Relaxed structures from a DFT study of Bi on Ge's site at the 30° Shockley partial in Ge (Fd-3m)

They can include metastable forms and reference structures, such as a clean host or a free molecule. Learned potentials proposed many of the starting structures, and made any amorphous part.

The defect in the dipole's cell (BiGe575, net moment 1 μB), relaxed in r2SCAN:
576
Lattice="21.4749 -19.7064 0.976 20.3655 19.7064 -0.8394 0 0 16.0607" pbc="T T T"
Ge 12.521 9.409 -0.331
Ge 28.772 10.255 -0.282
Ge 17.226 6.142 -0.159
Ge 26.492 6.967 -0.196
Ge 26.472 9.416 -0.2
Ge 14.859 10.226 -0.206
Ge 14.896 12.696 -0.179
Ge 21.94 2.861 -0.058
Ge 17.279 3.684 -0.094
Ge 24.242 3.688 -0.088
Ge 24.188 6.142 -0.139
Ge 19.547 6.957 -0.133
Ge 19.529 9.415 -0.144
Ge 21.848 10.234 -0.143
Ge 21.857 12.692 -0.109
Ge 17.232 13.517 -0.113
Ge 24.171 13.514 -0.14
Ge 24.211 15.97 -0.071
Ge 17.301 15.978 -0.026
Ge 19.637 16.808 -0.009
Ge 19.743 -0.417 0.082
Ge 15.2 0.401 0.072
Ge 22.04 0.405 0.055
Ge 26.869 -2.857 0.248
Ge 12.935 -0.431 0.155
Ge 12.97 -2.901 0.286
Ge 29.288 -6.996 0.423
Bi 31.718 -3.573 0.36
Ge 10.748 -6.302 0.46
Ge 10.741 -3.896 0.46
Ge 8.411 -7.021 0.585
Ge 31.661 -6.308 0.557
Ge 6.146 -2.896 0.705
Ge 6.204 -0.412 0.88
Ge 34.306 -2.766 0.965
Ge 3.949 0.426 0.979
Ge 41.3 -0.425 1.117
Ge 39.017 0.421 1.179
Ge 4.232 2.883 1.202
Ge 6.601 3.682 1.281
Ge 34.326 -0.326 1.373
Ge 6.645 6.147 1.369
Ge 34.568 3.772 1.498
Ge 34.585 6.211 1.539
Ge 8.996 6.928 1.583
Ge 32.264 2.996 1.712
Ge 29.958 7.013 1.668
Ge 29.944 9.451 1.694
Ge 11.357 10.226 1.665
Ge 9.6 -0.655 1.795
Ge 11.435 2.807 1.755
Ge 13.755 3.664 1.835
Ge 27.707 3.708 1.848
Ge 13.715 6.128 1.753
Ge 27.665 6.161 1.798
Ge 16.042 6.954 1.833
Ge 16.035 9.417 1.817
Ge 25.314 10.23 1.818
Ge 25.315 12.679 1.847
Ge 18.458 2.861 1.937
Ge 25.416 2.869 1.918
Ge 20.769 3.68 1.939
Ge 20.713 6.137 1.883
Ge 23.025 6.956 1.87
Ge 23.004 9.41 1.861
Ge 18.363 10.235 1.862
Ge 18.383 12.696 1.898
Ge 20.708 13.518 1.91
Ge 30.087 -0.363 2.005
Ge 25.547 0.413 2.007
Ge 20.765 15.976 1.991
Ge 23.085 16.807 1.963
Ge 16.285 -0.422 2.133
Ge 23.248 -0.417 2.051
Ge 11.749 0.381 2.136
Ge 18.584 0.407 2.088
Ge 18.766 -16.812 2.195
Ge 21.089 -15.986 2.173
Ge 21.137 -13.527 2.247
Ge 21.06 -3.691 2.202
Ge 16.419 -2.877 2.223
Ge 23.37 -2.871 2.203
Ge 16.527 -12.685 2.306
Ge 23.463 -12.711 2.263
Ge 16.525 -10.236 2.331
Ge 23.477 -10.25 2.293
Ge 18.836 -9.419 2.291
Ge 25.806 -9.439 2.341
Ge 18.811 -6.966 2.277
Ge 25.791 -6.974 2.318
Ge 14.172 -6.165 2.346
Ge 21.123 -6.147 2.264
Ge 14.127 -3.712 2.291
Ge 28.051 -3.69 2.307
Ge 28.122 -6.157 2.408
Ge 9.583 -3.011 2.434
Ge 32.256 0.637 2.359
Ge 30.492 -10.294 2.515
Ge 11.896 -9.458 2.456
Ge 11.882 -7.02 2.48
Ge 30.33 -2.769 2.517
Ge 32.869 -7.004 2.622
Ge 7.256 -6.217 2.612
Ge 7.279 -3.779 2.658
Ge 35.214 -6.183 2.799
Ge 7.578 0.372 2.803
Ge 35.331 -3.72 2.959
Ge 37.672 -2.894 2.993
Ge 2.835 -0.427 2.981
Ge 0.552 0.417 3.044
Ge 37.913 -0.43 3.189
Ge 35.669 0.435 3.304
Ge 7.801 2.82 3.27
Ge 35.71 2.911 3.46
Ge 10.177 6.071 3.628
Ge 33.43 7.015 3.566
Ge 10.172 3.577 3.69
Ge 31.1 3.886 3.685
Ge 31.093 6.293 3.687
Ge 12.516 6.918 3.739
Ge 12.528 9.396 3.699
Ge 28.788 10.238 3.732
Ge 26.504 6.972 3.816
Ge 26.478 9.421 3.813
Ge 14.86 10.229 3.816
Ge 14.95 2.85 3.886
Ge 28.864 2.909 3.857
Ge 17.271 3.677 3.924
Ge 24.251 3.685 3.925
Ge 17.219 6.136 3.858
Ge 24.199 6.141 3.873
Ge 19.541 6.955 3.883
Ge 19.528 9.414 3.871
Ge 21.847 10.235 3.872
Ge 14.886 12.701 3.852
Ge 21.864 12.694 3.905
Ge 17.226 13.514 3.913
Ge 24.181 13.517 3.872
Ge 24.232 15.974 3.941
Ge 28.899 0.443 3.987
Ge 21.949 2.862 3.955
Ge 17.311 15.975 4.02
Ge 19.636 16.809 4.024
Ge 19.792 -0.415 4.084
Ge 26.639 -0.412 4.064
Ge 15.073 0.399 4.121
Ge 22.089 0.408 4.057
Ge 22.221 -16.817 4.173
Ge 17.646 -15.969 4.23
Ge 24.56 -15.99 4.195
Ge 17.59 -3.697 4.229
Ge 24.542 -3.696 4.238
Ge 19.891 -2.87 4.198
Ge 12.766 -0.458 4.233
Ge 17.675 -13.515 4.295
Ge 24.618 -13.529 4.274
Ge 19.989 -12.698 4.265
Ge 26.958 -12.72 4.341
Ge 19.993 -10.242 4.295
Ge 15.367 -9.421 4.349
Ge 22.312 -9.427 4.297
Ge 15.344 -6.972 4.341
Ge 22.289 -6.969 4.282
Ge 24.61 -6.155 4.31
Ge 17.649 -6.15 4.285
Ge 12.97 -2.904 4.308
Ge 26.854 -2.864 4.276
Ge 13.068 -10.261 4.431
Ge 26.983 -10.25 4.364
Ge 29.333 -6.958 4.441
Ge 29.324 -9.442 4.491
Ge 10.7 -6.173 4.484
Ge 10.683 -3.711 4.491
Ge 31.71 -3.61 4.491
Ge 8.408 -7.022 4.601
Ge 31.672 -6.106 4.552
Ge 6.189 -2.926 4.711
Ge 6.402 -0.46 4.826
Ge 34.099 -2.848 4.908
Ge 4.101 0.407 4.944
Ge 32.317 0.637 4.924
Ge 41.24 -0.425 5.182
Ge 4.256 2.876 5.206
Ge 34.461 -0.411 5.264
Ge 38.957 0.419 5.259
Ge 6.617 3.676 5.276
Ge 6.657 6.146 5.372
Ge 34.585 3.787 5.484
Ge 32.292 2.992 5.593
Ge 34.591 6.221 5.551
Ge 9.003 6.933 5.592
Ge 29.952 7.019 5.733
Ge 29.943 9.456 5.735
Ge 11.349 10.262 5.665
Ge 11.405 2.787 5.785
Ge 13.707 6.112 5.776
Ge 27.658 6.168 5.822
Ge 16.034 9.41 5.833
Ge 25.312 10.229 5.832
Ge 30.262 -0.365 5.904
Ge 18.462 2.862 5.948
Ge 25.41 2.871 5.942
Ge 13.739 3.643 5.859
Ge 27.698 3.717 5.86
Ge 20.716 6.137 5.894
Ge 16.036 6.945 5.851
Ge 23.027 6.956 5.879
Ge 23.003 9.409 5.873
Ge 18.364 10.228 5.879
Ge 18.388 12.689 5.912
Ge 25.31 12.676 5.867
Ge 20.714 13.515 5.923
Ge 20.771 3.682 5.95
Ge 20.781 15.973 6.006
Ge 23.101 16.809 5.974
Ge 16.323 -0.425 6.096
Ge 23.22 -0.417 6.099
Ge 18.61 0.408 6.068
Ge 25.511 0.414 6.069
Ge 18.759 -16.813 6.222
Ge 21.083 -15.983 6.197
Ge 21.054 -3.692 6.221
Ge 16.42 -2.879 6.226
Ge 23.362 -2.871 6.223
Ge 21.134 -13.524 6.267
Ge 16.532 -12.68 6.316
Ge 23.46 -12.703 6.282
Ge 16.525 -10.232 6.347
Ge 23.48 -10.242 6.309
Ge 18.836 -9.418 6.308
Ge 18.808 -6.965 6.297
Ge 25.803 -6.962 6.332
Ge 21.12 -6.147 6.282
Ge 14.131 -3.715 6.311
Ge 28.1 -3.663 6.311
Ge 11.575 0.354 6.259
Ge 11.896 -9.462 6.442
Ge 25.811 -9.428 6.358
Ge 11.886 -7.026 6.442
Ge 14.177 -6.168 6.353
Ge 28.135 -6.134 6.412
Ge 30.435 -2.8 6.392
Ge 30.496 -10.287 6.527
Ge 32.844 -6.956 6.605
Ge 7.25 -6.223 6.633
Ge 9.551 -3 6.583
Ge 7.258 -3.787 6.706
Ge 35.188 -6.16 6.822
Ge 35.238 -3.689 6.935
Ge 2.906 -0.423 6.94
Ge 7.393 0.411 6.928
Ge 37.599 -2.885 6.994
Ge 0.621 0.419 7.017
Ge 37.75 -0.415 7.247
Ge 9.53 -0.649 7.259
Ge 7.766 2.844 7.303
Ge 35.449 0.453 7.367
Ge 35.658 2.92 7.477
Ge 10.169 6.079 7.645
Ge 33.431 7.018 7.581
Ge 10.155 3.586 7.71
Ge 31.154 3.706 7.682
Ge 31.138 6.168 7.692
Ge 12.507 6.932 7.748
Ge 12.518 9.417 7.7
Ge 28.771 10.256 7.747
Ge 26.488 6.975 7.83
Ge 26.47 9.421 7.828
Ge 14.857 10.233 7.825
Ge 29.068 0.454 7.926
Ge 14.968 2.845 7.898
Ge 28.864 2.902 7.858
Ge 17.28 3.683 7.937
Ge 24.238 3.69 7.939
Ge 17.228 6.141 7.872
Ge 24.186 6.143 7.889
Ge 19.549 6.956 7.898
Ge 19.532 9.413 7.888
Ge 21.85 10.232 7.889
Ge 14.885 12.704 7.854
Ge 21.859 12.69 7.922
Ge 17.225 13.517 7.917
Ge 24.173 13.513 7.891
Ge 26.761 -0.408 8.044
Ge 21.937 2.862 7.971
Ge 17.288 15.978 8.005
Ge 24.219 15.969 7.962
Ge 19.629 16.809 8.022
Ge 19.739 -0.417 8.11
Ge 15.201 0.399 8.103
Ge 22.035 0.408 8.081
Ge 22.238 -16.816 8.182
Ge 17.617 -15.98 8.249
Ge 24.575 -15.99 8.199
Ge 17.575 -3.695 8.244
Ge 24.557 -3.688 8.243
Ge 19.873 -2.871 8.211
Ge 12.936 -0.433 8.185
Ge 17.661 -13.521 8.312
Ge 24.626 -13.529 8.282
Ge 19.98 -12.703 8.283
Ge 19.992 -10.245 8.31
Ge 22.312 -9.426 8.313
Ge 22.294 -6.967 8.295
Ge 17.636 -6.15 8.303
Ge 24.616 -6.149 8.321
Ge 12.97 -2.902 8.317
Ge 26.879 -2.862 8.275
Ge 26.967 -12.725 8.35
Ge 26.987 -10.253 8.376
Ge 13.049 -10.242 8.448
Ge 15.359 -9.427 8.365
Ge 15.332 -6.977 8.359
Ge 29.324 -9.436 8.503
Ge 29.329 -6.95 8.452
Ge 10.748 -6.301 8.49
Ge 10.742 -3.896 8.49
Ge 31.671 -3.592 8.482
Ge 8.412 -7.021 8.614
Ge 31.664 -6.09 8.566
Ge 6.151 -2.896 8.736
Ge 34.041 -2.834 8.936
Ge 6.207 -0.411 8.911
Ge 3.952 0.428 9.011
Ge 41.298 -0.425 9.148
Ge 39.013 0.418 9.212
Ge 4.235 2.886 9.233
Ge 6.604 3.685 9.311
Ge 34.268 -0.383 9.385
Ge 6.648 6.152 9.398
Ge 34.563 3.774 9.526
Ge 34.583 6.212 9.569
Ge 8.998 6.935 9.611
Ge 32.257 3.008 9.739
Ge 29.956 7.017 9.696
Ge 29.943 9.454 9.723
Ge 11.348 10.264 9.678
Ge 9.602 -0.655 9.825
Ge 11.437 2.806 9.784
Ge 13.717 6.125 9.777
Ge 27.66 6.173 9.821
Ge 16.034 9.42 9.845
Ge 25.315 10.23 9.85
Ge 25.411 2.873 9.944
Ge 13.758 3.662 9.863
Ge 27.697 3.725 9.864
Ge 20.714 6.136 9.914
Ge 16.043 6.955 9.862
Ge 23.026 6.956 9.9
Ge 23.005 9.41 9.892
Ge 18.363 10.234 9.891
Ge 18.38 12.696 9.926
Ge 25.317 12.678 9.878
Ge 20.707 13.517 9.939
Ge 30.087 -0.379 10.022
Ge 25.537 0.417 10.026
Ge 18.459 2.86 9.968
Ge 20.769 3.681 9.97
Ge 20.768 15.975 10.014
Ge 23.087 16.807 9.991
Ge 23.24 -0.415 10.076
Ge 18.584 0.407 10.118
Ge 18.765 -16.815 10.226
Ge 21.088 -15.986 10.203
Ge 21.048 -3.692 10.224
Ge 23.352 -2.87 10.218
Ge 16.286 -0.423 10.164
Ge 11.751 0.38 10.165
Ge 21.137 -13.527 10.277
Ge 16.525 -12.685 10.336
Ge 23.463 -12.71 10.293
Ge 23.478 -10.249 10.323
Ge 18.834 -9.42 10.32
Ge 18.809 -6.966 10.307
Ge 25.793 -6.971 10.346
Ge 21.12 -6.148 10.293
Ge 14.127 -3.712 10.322
Ge 28.071 -3.679 10.327
Ge 16.418 -2.878 10.253
Ge 16.523 -10.236 10.361
Ge 25.807 -9.435 10.37
Ge 14.172 -6.165 10.377
Ge 28.121 -6.146 10.426
Ge 30.388 -2.809 10.394
Ge 32.24 0.651 10.372
Ge 30.494 -10.285 10.54
Ge 11.895 -9.456 10.486
Ge 11.882 -7.018 10.51
Ge 9.586 -3.011 10.465
Ge 32.844 -6.954 10.611
Ge 7.258 -6.218 10.643
Ge 7.283 -3.78 10.689
Ge 35.192 -6.164 10.827
Ge 7.58 0.373 10.834
Ge 35.239 -3.696 10.93
Ge 37.612 -2.895 10.997
Ge 2.835 -0.427 11.01
Ge 0.552 0.417 11.073
Ge 37.893 -0.435 11.213
Ge 35.636 0.404 11.312
Ge 7.802 2.82 11.3
Ge 35.697 2.89 11.48
Ge 33.428 7.019 11.595
Ge 10.173 3.578 11.718
Ge 31.096 3.895 11.712
Ge 10.177 6.073 11.655
Ge 31.091 6.3 11.716
Ge 12.524 9.402 11.706
Ge 12.515 6.921 11.756
Ge 26.504 6.973 11.846
Ge 26.479 9.422 11.845
Ge 14.855 10.236 11.841
Ge 28.789 10.238 11.763
Ge 14.951 2.85 11.916
Ge 28.853 2.93 11.864
Ge 17.22 6.136 11.887
Ge 24.199 6.142 11.904
Ge 19.542 6.955 11.913
Ge 19.528 9.414 11.9
Ge 21.848 10.235 11.902
Ge 14.878 12.711 11.871
Ge 21.864 12.693 11.933
Ge 17.22 13.517 11.938
Ge 24.182 13.515 11.903
Ge 28.867 0.473 11.966
Ge 21.949 2.863 11.985
Ge 17.272 3.676 11.954
Ge 24.25 3.687 11.954
Ge 17.295 15.979 12.016
Ge 24.231 15.974 11.969
Ge 19.626 16.808 12.036
Ge 19.791 -0.415 12.114
Ge 26.62 -0.405 12.085
Ge 22.088 0.409 12.086
Ge 22.221 -16.818 12.202
Ge 24.56 -15.99 12.225
Ge 24.515 -3.699 12.245
Ge 19.89 -2.87 12.227
Ge 15.074 0.398 12.152
Ge 17.634 -15.979 12.257
Ge 17.669 -13.522 12.323
Ge 24.617 -13.529 12.304
Ge 19.984 -12.703 12.295
Ge 19.989 -10.245 12.324
Ge 22.308 -9.43 12.326
Ge 22.285 -6.972 12.31
Ge 24.605 -6.157 12.335
Ge 17.649 -6.15 12.316
Ge 17.59 -3.697 12.26
Ge 12.972 -2.904 12.34
Ge 26.814 -2.859 12.263
Ge 12.767 -0.458 12.264
Ge 26.957 -12.72 12.371
Ge 26.981 -10.251 12.392
Ge 15.367 -9.42 12.379
Ge 15.345 -6.971 12.371
Ge 31.685 -3.6 12.442
Ge 13.068 -10.259 12.461
Ge 29.322 -9.442 12.518
Ge 29.329 -6.958 12.457
Ge 10.701 -6.172 12.516
Ge 10.685 -3.71 12.524
Ge 8.409 -7.022 12.632
Ge 31.663 -6.098 12.575
Ge 6.19 -2.926 12.741
Ge 34.072 -2.847 12.942
Ge 6.402 -0.46 12.855
Ge 32.306 0.65 12.933
Ge 4.101 0.406 12.973
Ge 41.234 -0.427 13.205
Ge 4.254 2.874 13.236
Ge 34.44 -0.412 13.295
Ge 38.95 0.418 13.278
Ge 6.615 3.673 13.305
Ge 6.655 6.143 13.402
Ge 34.582 3.786 13.505
Ge 32.287 2.998 13.62
Ge 34.59 6.221 13.577
Ge 9.001 6.929 13.621
Ge 11.355 10.237 13.682
Ge 11.404 2.789 13.815
Ge 13.704 6.116 13.801
Ge 29.953 7.019 13.766
Ge 29.944 9.455 13.768
Ge 30.211 -0.287 13.88
Ge 13.738 3.646 13.885
Ge 27.7 3.714 13.888
Ge 20.716 6.137 13.926
Ge 27.659 6.166 13.852
Ge 16.035 6.946 13.878
Ge 23.028 6.955 13.911
Ge 16.032 9.412 13.857
Ge 23.003 9.409 13.904
Ge 18.362 10.23 13.906
Ge 25.313 10.226 13.864
Ge 18.386 12.691 13.937
Ge 25.31 12.674 13.898
Ge 18.463 2.862 13.98
Ge 25.41 2.873 13.972
Ge 20.773 3.681 13.982
Ge 20.712 13.516 13.95
Ge 20.772 15.975 14.025
Ge 23.095 16.808 13.999
Ge 16.324 -0.424 14.128
Ge 23.217 -0.418 14.129
Ge 18.613 0.408 14.1
Ge 25.505 0.417 14.097
Ge 18.756 -16.815 14.247
Ge 21.08 -15.985 14.225
Ge 21.056 -3.692 14.25
Ge 23.363 -2.872 14.249
Ge 30.248 -2.713 14.179
Ge 21.131 -13.527 14.296
Ge 16.531 -12.681 14.345
Ge 23.457 -12.707 14.311
Ge 23.474 -10.246 14.337
Ge 18.836 -9.418 14.338
Ge 18.809 -6.965 14.327
Ge 21.12 -6.148 14.312
Ge 14.134 -3.715 14.343
Ge 28 -3.679 14.3
Ge 16.424 -2.878 14.259
Ge 11.575 0.355 14.289
Ge 16.526 -10.232 14.376
Ge 25.804 -9.435 14.387
Ge 25.794 -6.969 14.361
Ge 14.178 -6.168 14.385
Ge 28.128 -6.149 14.429
Ge 11.897 -9.462 14.473
Ge 11.887 -7.026 14.473
Ge 30.493 -10.292 14.553
Ge 32.856 -6.99 14.606
Ge 9.55 -3 14.614
Ge 7.249 -6.223 14.664
Ge 7.257 -3.788 14.736
Ge 35.192 -6.162 14.858
Ge 35.284 -3.687 14.94
Ge 37.631 -2.882 15.01
Ge 2.902 -0.425 14.968
Ge 0.616 0.415 15.042
Ge 7.391 0.411 14.958
Ge 9.529 -0.648 15.289
Ge 37.755 -0.411 15.273
Ge 7.764 2.843 15.334
Ge 35.458 0.471 15.381
Ge 35.66 2.933 15.499
Ge 33.433 7.015 15.611
Ge 10.153 3.585 15.741
Ge 31.158 3.701 15.716
Ge 10.167 6.078 15.676
Ge 31.14 6.165 15.725
Ge 12.508 6.927 15.778
Ge 14.966 2.849 15.928
Ge 28.866 2.903 15.891
Ge 29.06 0.455 15.958
Ge 26.754 -0.405 16.074
Ge 22.233 -16.821 16.209
Ge 24.57 -15.997 16.229
Ge 19.882 -2.872 16.246
Ge 17.621 -15.977 16.276
Ge 17.663 -13.519 16.341
Ge 24.619 -13.538 16.311
Ge 19.981 -12.702 16.313
Ge 19.993 -10.244 16.34
Ge 22.312 -9.427 16.343
Ge 22.294 -6.968 16.326
Ge 17.638 -6.149 16.333
Ge 17.582 -3.694 16.277
Ge 24.552 -3.69 16.276
Ge 26.957 -12.741 16.38
Ge 26.97 -10.274 16.405
Ge 15.361 -9.428 16.396
Ge 15.333 -6.978 16.39
Ge 24.616 -6.15 16.352
Ge 13.05 -10.244 16.478
Ge 29.306 -9.473 16.534
